Relaxed structures from a DFT study of one Ni atom on free-standing monolayer h-BN with a six-atom hole (one ring) whose 6 rim atoms each carry one H

They can include metastable forms and reference structures, such as a clean host or a free molecule. Learned potentials proposed many of the starting structures, and made any amorphous part.

A slab (B33H6N33Ni, net moment 2 μB), relaxed in r2SCAN+rVV10:
73
Lattice="14.9964 0 0 -7.4982 12.9873 0 0 0 14" pbc="T T F"
H -0.048 2.149 5.799
N -0.031 2.933 6.47
B -1.292 3.654 6.637
H 7.496 11.259 6.577
N 12.476 2.922 6.712
B 1.242 3.62 6.665
N -1.263 5.079 6.748
B 6.241 7.933 6.75
N 6.248 9.373 6.705
B 4.991 10.104 6.725
B 7.493 10.072 6.691
N 4.949 11.517 6.735
N 2.485 2.889 6.773
N 4.99 2.891 6.844
N 9.995 2.896 6.84
B 3.747 3.616 6.79
B 6.246 3.612 6.833
B 8.744 3.612 6.838
B 11.227 3.631 6.766
N 1.238 5.053 6.752
N 3.74 5.053 6.767
N 6.241 5.052 6.796
N 8.74 5.056 6.812
N 11.235 5.072 6.776
B -2.516 5.795 6.793
B -0.01 5.791 6.761
B 2.492 5.779 6.776
B 4.993 5.776 6.775
B 7.491 5.773 6.796
B 9.986 5.785 6.807
N -2.507 7.231 6.837
N -0.006 7.228 6.808
N 2.49 7.217 6.789
N 4.99 7.214 6.76
N 7.491 7.214 6.776
N 9.99 7.224 6.829
B -3.757 7.948 6.849
B 1.245 7.949 6.812
B 3.741 7.941 6.768
B 8.739 7.937 6.805
B -1.256 7.952 6.844
N 1.247 9.389 6.838
N 3.74 9.377 6.762
N 8.737 9.378 6.798
B 2.5 10.114 6.819
H 5.812 12.042 6.797
N 6.249 0.732 6.906
N 8.764 0.733 6.886
N 11.298 0.742 6.932
B 7.508 1.449 6.882
B 4.999 1.45 6.902
B 10.028 1.45 6.882
N 7.494 2.892 6.858
N -3.752 9.385 6.883
N -1.253 9.391 6.884
B -5.004 10.103 6.882
B -2.504 10.111 6.908
B -0.001 10.113 6.878
N -2.499 11.555 6.942
N 0 11.556 6.902
N 2.499 11.557 6.859
B -1.249 12.274 6.921
B 1.256 12.276 6.888
B 3.761 12.276 6.856
N 3.734 0.738 6.969
B 2.513 1.474 6.966
B 12.547 1.492 6.99
N -4.96 11.519 6.969
H -5.839 12.01 6.991
B -3.755 12.267 6.974
H 1.449 0.905 7.142
Ni -0.612 1.225 7.426
H 13.89 0.124 8.201

A slab (B33H6N33Ni, net moment 2 μB), relaxed in r2SCAN+rVV10:
73
Lattice="14.9964 0 0 -7.4982 12.9873 0 0 0 14" pbc="T T F"
H -0.058 2.465 5.761
H 6.651 12.699 6.643
N -0.03 3.003 6.652
H 1.445 0.874 6.904
Ni -0.512 1.071 6.9
N 12.483 2.926 6.935
B -1.296 3.685 6.917
B 1.245 3.656 6.936
B 2.508 1.477 7.003
B 12.58 1.461 7.008
N 2.485 2.907 6.971
B 3.746 3.624 7.132
B 11.234 3.629 7.101
N 3.719 0.737 7.156
N 6.245 0.732 7.226
N 8.772 0.731 7.24
N 11.325 0.728 7.214
B 4.992 1.45 7.177
B 7.511 1.446 7.222
B 10.044 1.441 7.192
N 4.988 2.893 7.167
N 7.496 2.89 7.221
N 10.002 2.89 7.154
B 6.245 3.611 7.236
B 8.749 3.608 7.224
N -1.27 5.091 7.173
N 1.239 5.069 7.182
N 11.234 5.07 7.219
B -0.014 5.8 7.232
N 3.739 5.058 7.254
N 6.239 5.051 7.323
N 8.74 5.053 7.301
B -2.523 5.801 7.266
B 2.492 5.786 7.292
B 9.985 5.782 7.321
N -0.011 7.232 7.347
N -2.512 11.56 7.336
N -0.004 11.558 7.325
B -3.773 12.269 7.313
B -1.256 12.275 7.287
B 1.256 12.274 7.316
B 4.991 5.776 7.361
B 7.49 5.771 7.384
N -2.514 7.234 7.374
N 2.486 7.219 7.411
N 9.985 7.22 7.434
B -3.764 7.949 7.438
B -1.263 7.956 7.378
B 1.241 7.952 7.403
N -1.261 9.396 7.395
N 1.241 9.392 7.43
B -2.515 10.115 7.406
B -0.007 10.116 7.382
N 2.498 11.557 7.416
N 4.986 7.209 7.502
N 7.486 7.208 7.527
B 3.736 7.938 7.511
B 8.736 7.931 7.548
N -3.761 9.387 7.481
B 2.496 10.114 7.49
N -4.974 11.524 7.464
H -5.857 12.011 7.469
B 3.766 12.273 7.475
B 6.235 7.927 7.609
N 3.732 9.372 7.6
B -5.014 10.103 7.56
N 8.733 9.368 7.689
N 6.235 9.358 7.804
B 4.975 10.096 7.763
N 4.915 11.511 7.813
H 5.786 12.03 7.813
B 7.489 10.042 7.923
H 7.505 11.191 8.239

A slab (B33H6N33Ni), relaxed in r2SCAN+rVV10:
73
Lattice="14.9964 0 0 -7.4982 12.9873 0 0 0 14" pbc="T T F"
H 0.053 2.453 5.766
H -6.655 12.685 6.629
N 0.023 2.989 6.659
H 13.544 0.861 6.894
Ni 0.505 1.056 6.893
N 2.505 2.912 6.943
B -1.253 3.641 6.941
B 1.288 3.67 6.927
B 2.409 1.447 7.008
B 12.48 1.462 6.997
N 12.503 2.893 6.971
N 11.269 0.722 7.146
B 3.754 3.614 7.111
B 11.242 3.61 7.133
N 3.664 0.714 7.215
N 6.217 0.716 7.24
N 8.743 0.717 7.22
B 4.944 1.427 7.195
B 7.478 1.431 7.222
B 9.996 1.435 7.171
N 4.987 2.875 7.16
N 7.492 2.875 7.224
N 10.001 2.878 7.166
B 6.24 3.594 7.23
B 8.743 3.596 7.238
N -1.247 5.054 7.189
N 1.262 5.076 7.183
N 3.755 5.055 7.23
B 0.006 5.785 7.24
N 6.248 5.037 7.309
N 8.749 5.036 7.328
N 11.25 5.043 7.258
B -2.5 5.771 7.297
B 2.514 5.786 7.276
B 5.004 5.767 7.329
N -0.004 11.543 7.32
N 2.504 11.545 7.326
B -1.265 12.259 7.313
B 1.248 12.26 7.281
B 3.765 12.254 7.301
B 7.498 5.756 7.391
B 9.997 5.761 7.366
N -2.495 7.204 7.415
N 0.003 7.217 7.352
N 2.506 7.22 7.38
N 5.003 7.205 7.44
B -1.249 7.937 7.406
B 1.255 7.941 7.381
B 3.756 7.935 7.441
N -1.249 9.377 7.431
N 1.253 9.381 7.393
B -0.001 10.101 7.38
B 2.506 10.101 7.4
N -2.507 11.542 7.415
N 4.967 11.509 7.45
N 7.502 7.193 7.532
N 10.002 7.194 7.505
B -3.745 7.923 7.514
N 3.753 9.373 7.477
B -2.504 10.099 7.49
H 5.849 11.996 7.452
B -3.774 12.258 7.475
B 6.253 7.917 7.551
B 8.753 7.912 7.612
N -3.74 9.357 7.6
B 5.007 10.089 7.553
N 6.255 9.354 7.687
N 8.753 9.343 7.805
B -4.984 10.081 7.763
N -4.924 11.497 7.812
H -5.795 12.014 7.808
B 7.499 10.028 7.921
H 7.482 11.177 8.234

A slab (B33H6N33Ni, net moment 2 μB), relaxed in r2SCAN+rVV10:
73
Lattice="14.9964 0 0 -7.4982 12.9873 0 0 0 14" pbc="T T F"
H 0.038 2.121 5.786
N 0.022 2.913 6.448
B -1.252 3.6 6.642
B 1.282 3.634 6.609
H 7.493 11.242 6.618
N 2.511 2.903 6.688
B 3.76 3.612 6.736
N -1.247 5.034 6.726
N 11.247 5.034 6.749
N 1.254 5.06 6.713
N 3.752 5.053 6.739
B 0 5.772 6.731
N 8.739 9.354 6.723
B -5.001 10.086 6.746
B 7.495 10.053 6.712
N 4.992 2.877 6.816
N 7.493 2.873 6.835
N 9.996 2.873 6.823
N 12.501 2.87 6.752
B 6.243 3.594 6.812
B 8.741 3.593 6.812
B 11.24 3.597 6.769
N 6.246 5.037 6.784
N 8.746 5.033 6.777
B -2.501 5.76 6.756
B 2.507 5.777 6.755
B 5.001 5.766 6.775
B 7.495 5.755 6.776
B 9.994 5.757 6.761
N -2.5 7.198 6.775
N -0.004 7.208 6.779
N 2.497 7.213 6.8
N 4.997 7.205 6.8
N 7.496 7.195 6.766
N 9.997 7.195 6.756
B -3.751 7.922 6.766
B -1.255 7.93 6.794
B 1.246 7.933 6.813
B 3.748 7.929 6.819
B 6.247 7.918 6.791
B 8.746 7.914 6.751
N -3.75 9.358 6.771
N -1.256 9.371 6.826
N 6.249 9.359 6.796
B -2.509 10.095 6.819
N -4.959 11.498 6.765
H -5.822 12.023 6.831
N 3.69 0.724 6.93
N 6.223 0.715 6.872
N 8.737 0.713 6.886
B 4.959 1.432 6.868
B 7.479 1.43 6.863
B 9.988 1.432 6.881
B 12.473 1.456 6.947
N 1.243 9.372 6.856
N 3.742 9.366 6.859
B -0.009 10.094 6.859
B 2.494 10.092 6.884
B 4.994 10.084 6.871
N -2.508 11.538 6.861
N -0.01 11.537 6.885
N 2.489 11.537 6.921
B -3.77 12.258 6.867
B -1.265 12.257 6.879
B 1.239 12.255 6.901
N 11.253 0.719 6.95
B 2.442 1.476 6.982
N 4.949 11.5 6.959
H 5.828 11.991 6.986
B 3.745 12.248 6.957
H 13.538 0.887 7.125
Ni 0.606 1.216 7.426
H 1.102 0.125 8.214

A slab (B33H6N33Ni, net moment 2 μB), relaxed in r2SCAN+rVV10:
73
Lattice="14.9964 0 0 -7.4982 12.9873 0 0 0 14" pbc="T T F"
H 0.673 0.895 5.789
Ni -6.128 12.908 6.576
H 7.544 11.286 6.888
B 2.512 1.381 7.021
H 5.81 12.044 7.031
N 2.484 2.838 7.071
B 1.244 3.598 7.126
B 3.731 3.583 7.14
N 3.742 5.036 7.138
N 1.251 5.051 7.136
B 2.496 5.768 7.129
N 2.499 7.215 7.133
N 4.997 7.215 7.133
B 3.746 7.937 7.123
B 6.245 7.938 7.132
N 3.749 9.379 7.114
N 6.259 9.39 7.067
B 4.992 10.111 7.07
B 7.507 10.079 7.062
N 4.947 11.528 7.069
N 8.749 0.73 7.234
N 11.242 0.737 7.231
B 9.992 1.456 7.232
H 0.014 1.938 7.153
N -0.01 2.948 7.22
N 4.999 2.889 7.199
N 7.497 2.896 7.234
N 9.991 2.898 7.24
B -1.253 3.618 7.24
B 6.245 3.614 7.203
B 8.743 3.618 7.23
B 11.238 3.621 7.242
N -1.258 5.065 7.212
N 6.246 5.056 7.176
N 8.743 5.062 7.218
N 11.241 5.064 7.225
B -2.502 5.783 7.216
B 0.001 5.771 7.173
B 4.989 5.766 7.15
B 7.493 5.778 7.191
B 9.994 5.781 7.225
N -2.503 7.228 7.211
N 0 7.219 7.176
N 7.497 7.225 7.179
N 9.995 7.228 7.237
B -3.75 7.946 7.232
B -1.246 7.94 7.207
B 1.251 7.937 7.159
B 8.747 7.939 7.226
N -1.246 9.384 7.235
N 1.251 9.382 7.176
N 8.747 9.396 7.247
B 0.006 10.105 7.217
B 2.5 10.105 7.155
N 0.008 11.548 7.238
N 2.495 11.549 7.185
B 1.254 12.273 7.222
B 3.743 12.274 7.164
N 3.781 0.727 7.323
N 6.264 0.728 7.29
B 5.019 1.455 7.282
B 7.506 1.453 7.253
B 12.466 1.469 7.306
N 12.482 2.896 7.273
N -3.751 9.395 7.271
B -2.488 10.106 7.279
N -2.478 11.548 7.305
B -1.231 12.275 7.274
H 13.494 0.875 7.414
B -4.996 10.107 7.356
B -3.7 12.285 7.401
N -4.955 11.553 7.553
H -5.637 11.961 8.211
